Relaxed crystal structures

La3InC (Pm-3m), relaxed in PBEsol:
{"group": "Pm-3m", "cell": {"a": 5.166}, "sites": [["La", "3c", 0, 0.5, 0.5], ["In", "1a", 0, 0, 0], ["C", "1b", 0.5, 0.5, 0.5]]}

Dy2Cr2C3 (C2/m), relaxed in r2SCAN:
{"group": "C2/m", "cell": {"a": 10.382, "b": 3.387, "c": 5.54, "beta": 105.72}, "sites": [["Dy", "4i", 0.3944, 0, 0.6828], ["Cr", "4i", 0.1563, 0, 0.8901], ["C", "2a", 0, 0, 0], ["C", "4i", 0.2869, 0, 0.2287]]}

Er2Mo2C3 (C2/m), relaxed in r2SCAN:
{"group": "C2/m", "cell": {"a": 11.602, "b": 3.315, "c": 5.666, "beta": 111.92}, "sites": [["Er", "4i", 0.3894, 0, 0.1738], ["Mo", "4i", 0.1566, 0, 0.3265], ["C", "2a", 0, 0, 0], ["C", "4i", 0.2481, 0, 0.735]]}

La2Ni5C3 (P4/mbm), relaxed in r2SCAN:
{"group": "P4/mbm", "cell": {"a": 8.266, "c": 4.032}, "sites": [["La", "4g", 0.1627, 0.6627, 0], ["Ni", "2a", 0, 0, 0], ["Ni", "8j", 0.0749, 0.2127, 0.5], ["C", "2b", 0, 0, 0.5], ["C", "4h", 0.4419, 0.9419, 0.5]]}

PrCr2Si2C (P4/mmm), relaxed in r2SCAN:
{"group": "P4/mmm", "cell": {"a": 3.997, "c": 5.521}, "sites": [["Pr", "1a", 0, 0, 0], ["Cr", "2e", 0, 0.5, 0.5], ["Si", "2h", 0.5, 0.5, 0.2259], ["C", "1b", 0, 0, 0.5]]}
